Relaxed structures: I41/amd Sn(100) on Pm-3m SrHg(110)

6 cells of Sn(100) on 5 of SrHg(110), with [001] along [1-1-2]; the film is strained by +1.2% and −2.4% in the plane and +0.9% along its normal. The learned potential PET-MAD placed the film on the substrate, for up to three pairs of terminations. DFT then relaxed up to 6 Å on each side of the interface, with the rest of the substrate held and the rest of the film rigid, and the same atoms of each slab alone.

The interface (Hg25Sn48Sr25), relaxed in r2SCAN+rVV10:
98
Lattice="-7.8972 5.5842 0 -3.9486 -11.1684 0 0 0 35.84" pbc="T T F"
Sr -7.901 -5.586 6.521
Sr -3.952 -5.586 6.521
Sr -7.901 -0.002 6.521
Sr -3.952 -0.002 6.521
Sr -0.003 -0.002 6.521
Hg -5.931 -8.379 6.697
Hg -9.88 -2.795 6.697
Hg -5.931 -2.795 6.697
Hg -1.982 -2.795 6.697
Hg -5.931 2.789 6.697
Hg -9.873 -5.582 9.289
Hg -5.924 -5.582 9.289
Hg -1.975 -5.582 9.289
Hg -5.924 0.002 9.289
Hg -1.975 0.002 9.289
Sr -3.948 -8.377 9.381
Sr -7.897 -2.793 9.381
Sr -3.949 -2.793 9.381
Sr -7.897 2.791 9.381
Sr -3.948 2.791 9.381
Hg -5.923 -8.376 12.135
Sr -7.897 -5.584 12.135
Sr -3.949 -5.584 12.135
Hg -9.872 -2.792 12.135
Hg -5.923 -2.792 12.135
Hg -1.974 -2.792 12.135
Sr -7.897 0 12.135
Sr -3.949 0 12.135
Sr 0 0 12.135
Hg -5.923 2.792 12.135
Sr -3.978 -8.367 14.866
Hg -9.839 -5.554 14.864
Hg -5.952 -5.583 14.924
Sr -7.892 -2.78 14.888
Sr -3.957 -2.79 14.908
Hg -5.878 -0.008 14.938
Sr -7.88 2.771 14.878
Sr -3.946 2.769 14.946
Hg -9.861 -0.002 14.979
Hg -2.01 -0.027 14.952
Hg -9.969 -2.766 17.48
Hg -1.994 -2.792 17.538
Hg -5.792 -8.433 17.633
Hg -5.928 -2.781 17.623
Sr -7.825 5.468 17.601
Sr -7.953 -5.613 17.711
Sr -3.95 -5.53 17.75
Sr -7.822 0.021 17.731
Hg -5.884 2.732 17.682
Sr -3.889 -0.024 17.988
Sn -8.389 3.054 20.184
Sn -7.407 -8.072 20.278
Sn -9.059 -3.336 20.259
Sn -4.017 -3.237 20.26
Sn -4.822 -9.944 20.412
Sn -9.998 -6.253 20.42
Sn -6.658 -1.563 20.441
Sn -6.365 -5.135 20.519
Sn -9.51 0.291 20.522
Sn -5.842 1.302 20.474
Sn -3.945 -7.19 20.595
Sn -3.06 -0.612 21.1
Sn -6.954 -8.266 23.231
Sn -3.691 -3.669 23.245
Sn -9.689 -3.023 23.185
Sn -1.177 -1.996 23.186
Sn -4.366 -10.217 23.302
Sn -9.587 -6.511 23.28
Sn -7.067 -4.806 23.313
Sn -6.31 -1.896 23.305
Sn -8.95 -0.075 23.322
Sn -6.587 1.796 23.277
Sn -4.418 -6.624 23.372
Sn -4.12 0.127 23.574
Sn -4.748 -9.945 26.254
Sn -7.381 -8.084 26.254
Sn -4.083 -6.932 26.259
Sn -10.013 -6.223 26.254
Sn -6.715 -5.071 26.259
Sn -4.09 -3.43 26.254
Sn -9.348 -3.209 26.259
Sn -6.723 -1.569 26.254
Sn -3.425 -0.417 26.259
Sn -9.355 0.292 26.254
Sn -6.057 1.444 26.259
Sn -8.689 3.305 26.259
Sn -4.455 -10.158 29.213
Sn -7.087 -8.297 29.213
Sn -4.359 -6.731 29.221
Sn -9.72 -6.435 29.213
Sn -6.991 -4.87 29.221
Sn -3.797 -3.643 29.213
Sn -9.623 -3.008 29.221
Sn -1.068 -2.078 29.221
Sn -6.429 -1.782 29.213
Sn -3.7 -0.216 29.221
Sn -9.062 0.08 29.213
Sn -6.333 1.645 29.221

The strained slab of I41/amd Sn(100) alone (Sn48), relaxed in r2SCAN+rVV10:
48
Lattice="-7.8972 5.5842 0 -3.9486 -11.1684 0 0 0 22.4" pbc="T T F"
Sn -4.677 -9.991 6.841
Sn -7.308 -8.128 6.841
Sn -4.066 -6.952 6.846
Sn -9.941 -6.268 6.841
Sn -6.698 -5.09 6.846
Sn -4.018 -3.476 6.841
Sn -9.332 -3.23 6.846
Sn -6.651 -1.614 6.841
Sn -3.409 -0.437 6.846
Sn -9.282 0.248 6.841
Sn -6.04 1.424 6.846
Sn -8.673 3.287 6.846
Sn -4.492 -10.15 9.73
Sn -7.124 -8.288 9.73
Sn -4.264 -6.784 9.735
Sn -9.756 -6.427 9.73
Sn -6.896 -4.923 9.735
Sn -3.833 -3.634 9.73
Sn -9.529 -3.062 9.735
Sn -0.973 -2.131 9.735
Sn -6.466 -1.773 9.73
Sn -3.606 -0.269 9.735
Sn -9.098 0.088 9.73
Sn -6.238 1.592 9.735
Sn -4.708 -9.976 12.675
Sn -7.341 -8.115 12.675
Sn -4.043 -6.963 12.681
Sn -9.973 -6.253 12.675
Sn -6.675 -5.102 12.681
Sn -4.05 -3.461 12.675
Sn -9.308 -3.24 12.681
Sn -6.683 -1.6 12.675
Sn -3.385 -0.448 12.681
Sn -9.315 0.262 12.675
Sn -6.017 1.413 12.681
Sn -8.649 3.275 12.681
Sn -4.415 -10.189 15.634
Sn -7.047 -8.327 15.634
Sn -4.319 -6.762 15.643
Sn -9.68 -6.466 15.634
Sn -6.951 -4.901 15.643
Sn -3.757 -3.674 15.634
Sn -9.583 -3.039 15.643
Sn -1.028 -2.108 15.643
Sn -6.389 -1.812 15.634
Sn -3.66 -0.247 15.643
Sn -9.022 0.049 15.634
Sn -6.293 1.614 15.643
